Relaxed surfaces of Zr3Al3N (Fd-3m)

Miller indices refer to the conventional cell with roughly a = 12.3 Å. A slab's termination, or an adsorbate's site, needn't be the most stable one. Unless it was free, the lattice is the bulk crystal's, which may come from another functional.

A (210) slab (48 Al, 16 N and 48 Zr atoms), relaxed in r2SCAN with the first 38 atoms held:
112
Lattice="12.2613 0 0 -6.1306 13.7085 0 0 0 25.9668" pbc="T T F"
Zr -1.533 8.553 10.957
Al -3.564 13.04 11.15
Zr 4.598 4.083 11.255
Al -0.498 2.519 11.63
Al 5.632 7.077 11.596
Zr -0.733 11.652 11.613
Zr 3.799 11.652 11.613
Zr -1.533 5.513 11.97
Al -3.564 10.264 12.075
Zr 4.598 1.043 12.269
N 3.065 2.742 12.298
Al 9.196 2.742 12.298
Zr 1.533 4.441 12.327
N 0 9.596 12.298
Al 6.131 9.596 12.298
Al 3.564 8.928 12.521
Zr 1.533 13.679 12.626
Al 6.629 2.964 12.966
Zr 0.733 7.54 12.983
Zr 8.463 7.54 12.983
Al 6.629 12.115 13
Zr 1.533 1.4 13.341
Al 3.564 6.152 13.446
Zr 1.533 10.639 13.639
Zr 10.729 0.328 13.698
N 0 5.483 13.669
Al 6.131 5.483 13.669
Al -3.065 12.338 13.669
N 3.065 12.338 13.669
Al 8.698 4.815 13.892
Zr -1.533 9.567 13.997
Al -0.498 12.56 14.337
Zr -0.733 3.427 14.354
Zr 3.799 3.427 14.354
Al 5.632 8.002 14.371
Zr 4.598 10.996 14.712
Al 8.698 2.039 14.817
Zr -1.533 6.526 15.01
Al 6.641 1.168 7.477
Zr 6.879 10.017 7.64
Al -2.564 8.916 7.903
Zr 7.449 3.957 7.96
Al 9.066 1.194 8.174
Zr 4.522 2.848 8.333
Al -0.09 8.242 8.257
N 3.088 1.19 8.383
Al 2.482 7.469 8.425
N 6.05 8.31 8.38
Zr -4.543 13.417 8.365
Zr 4.611 12.347 8.647
Al -0.591 1.572 8.829
Zr 5.368 6.305 8.82
Al -0.557 10.762 8.808
Zr -2.28 6.216 8.974
Al 2.571 4.88 9.22
Zr -1.495 13.67 9.271
N 6.058 4.088 9.514
Al -3.058 10.992 9.457
N 3.1 11.015 9.524
Al 0.017 4.149 9.646
Zr 4.542 9.276 9.63
Zr 1.573 12.621 9.595
Al 9.666 3.401 9.665
Zr 7.685 8.203 9.892
Zr 2.219 2.09 10.216
Al 0.5 6.639 10.223
Al 6.636 11.196 10.175
Zr 6.88 2.008 10.294
Zr 1.535 9.628 10.523
Al 9.69 0.672 10.692
Al 12.258 0 10.93
Zr 7.615 5.158 10.904
N -3.046 6.812 10.908
Al 3.045 6.846 10.927
N 0.03 13.671 10.916
N 0.016 1.38 15.017
Al 3.045 8.224 15.05
Al 6.136 1.379 15.052
N -3.048 8.244 15.079
Zr 7.651 9.9 15.071
Al 3.577 0.689 15.262
Zr 1.535 5.451 15.316
Al 0.506 8.438 15.742
Zr -5.372 13.044 15.68
Zr 2.223 13 15.743
Al 6.683 3.875 15.866
Zr 7.679 6.831 16.21
Zr 1.549 2.393 16.341
Al 0.021 10.933 16.324
Al -2.577 11.662 16.286
N 3.044 4.101 16.434
N 6.086 11.024 16.43
Al 9.358 4.075 16.455
Zr 4.62 5.859 16.454
Zr 10.778 1.382 16.663
Al 2.563 10.202 16.745
Zr -2.268 8.864 17.01
Zr 5.327 8.939 17.1
Al -0.405 4.251 17.245
Al -0.561 13.528 17.155
Zr 4.531 2.622 17.284
N 6.019 7.057 17.338
N 9.208 0.172 17.587
Zr 7.784 1.675 17.597
Al 2.571 7.59 17.629
Zr 4.535 12.235 17.63
Al 0.11 6.777 17.71
Al 2.949 0.149 17.792
Al -2.336 6.149 18.011
Zr -4.761 11.157 18.017
Zr 2.337 4.79 18.25
Al 0.52 0.196 18.485

A (221) slab (60 Al, 20 N and 60 Zr atoms), relaxed in r2SCAN with the first 56 atoms held:
140
Lattice="8.67 0 0 0 26.0101 0 0 0 24.9386" pbc="T T F"
Al 6.503 7.207 10.54
Zr 2.168 23.812 10.819
Al 2.168 6.268 10.872
Al 5.04 23.59 10.897
Al 7.965 23.59 10.897
Zr 4.9 14.984 11.042
Zr 8.105 14.984 11.042
Al 2.168 3.613 11.064
N 6.503 3.613 11.064
Al 2.168 16.618 11.064
N 6.503 16.618 11.064
Zr 4.9 18.251 11.085
Zr 8.105 18.251 11.085
Al 5.04 9.645 11.23
Al 7.965 9.645 11.23
Al 2.168 0.957 11.255
Zr 2.168 9.424 11.308
Al 6.503 0.018 11.587
Zr 6.503 20.922 11.841
Zr 4.9 2.356 12.107
Zr 8.105 2.356 12.107
Al 0 7.225 12.085
Al 4.335 7.225 12.085
Zr 0.565 12.094 12.063
Zr 3.77 12.094 12.063
N 0 20.23 12.085
N 4.335 20.23 12.085
Zr 2.168 19.539 12.33
Al 2.168 14.432 12.583
Al 0.705 4.805 12.941
Al 3.63 4.805 12.941
Zr 6.503 5.026 12.863
Al 6.503 13.493 12.916
N 2.168 10.838 13.107
Al 6.503 10.838 13.107
Zr 0.565 22.209 13.085
Zr 3.77 22.209 13.085
N 2.168 23.843 13.107
Al 6.503 23.843 13.107
Zr 0.565 25.476 13.129
Zr 3.77 25.476 13.129
Al 6.503 8.182 13.299
Al 0.705 16.87 13.273
Al 3.63 16.87 13.273
Zr 6.503 16.649 13.352
Al 2.168 7.243 13.631
Zr 2.168 2.136 13.884
N 0 1.445 14.129
N 4.335 1.445 14.129
Al 0 14.45 14.129
Al 4.335 14.45 14.129
Zr 4.9 19.319 14.107
Zr 8.105 19.319 14.107
Zr 0.565 9.581 14.151
Zr 3.77 9.581 14.151
Zr 6.503 0.754 14.373
Al 6.503 11.559 7.486
Zr 6.503 6.291 7.877
N 0.011 6.003 8.134
N 4.324 6.003 8.134
Zr 4.978 13.809 8.095
Zr 8.027 13.809 8.095
Al 4.428 18.708 8.134
Al 8.577 18.708 8.134
Zr 0.515 23.749 8.249
Zr 3.82 23.749 8.249
Zr 2.168 5.17 8.301
Al 2.168 0.081 8.408
Al 6.503 9.316 8.842
Al 0.775 16.345 8.758
Al 3.56 16.345 8.758
Zr 6.503 16.653 8.801
N 2.168 22.518 8.901
Al 6.503 25.01 8.933
Al 0.799 2.458 9.04
Al 3.536 2.458 9.04
N 2.168 9.411 8.952
Al 6.503 22.312 8.966
Zr 0.569 7.795 9.126
Zr 3.766 7.795 9.126
Zr 0.585 11.027 9.053
Zr 3.75 11.027 9.053
Al 6.503 19.705 9.186
Zr 6.503 2.111 9.443
Al 2.168 18.752 9.44
Zr 2.168 13.712 9.784
Zr 4.852 4.858 10.006
Zr 8.153 4.858 10.006
N 4.34 13.001 10.006
N 8.665 13.001 10.006
Zr 0.578 21.153 9.984
Zr 3.757 21.153 9.984
Al 0.021 0.03 10.108
Al 4.314 0.03 10.108
Zr 6.503 12.258 10.353
Al 6.503 21.648 14.604
Zr 2.168 12.282 14.871
Al 5.065 12.03 15.038
Al 7.94 12.03 15.038
Al 2.168 20.72 14.981
Zr 4.885 3.413 15.144
Zr 8.12 3.413 15.144
Al 2.168 5.074 15.132
N 6.503 5.073 15.139
Al 2.168 18.115 15.097
Zr 4.866 6.762 15.241
Zr 8.14 6.762 15.241
N 6.503 18.11 15.297
Al 5.092 24.085 15.311
Al 7.913 24.085 15.311
Zr 2.168 23.898 15.418
Al 2.168 15.423 15.546
Zr 6.503 9.351 15.878
Al 6.503 14.454 15.927
Zr 4.823 16.815 16.017
Zr 8.182 16.815 16.017
Zr 0.573 0.52 16.136
Zr 3.762 0.52 16.136
Al 4.345 21.598 16.08
Al 8.66 21.598 16.08
N 0.029 8.704 16.169
N 4.306 8.704 16.169
Zr 2.168 7.966 16.46
Al 2.168 2.981 16.686
Zr 6.503 19.689 16.84
N 2.168 25.433 16.794
Al 6.503 2.02 17.04
Zr 0.628 10.604 17.088
Zr 3.707 10.604 17.088
Zr 0.498 13.7 17.081
Zr 3.837 13.7 17.081
Al 0.791 19.258 17.121
Al 3.544 19.258 17.121
Zr 6.503 5.116 17.205
N 2.168 12.258 17.243
Al 6.503 25.42 17.156
Al 6.503 22.726 17.301
Al 0.827 5.242 17.384
Al 3.508 5.242 17.384
Al 6.503 11.95 17.387
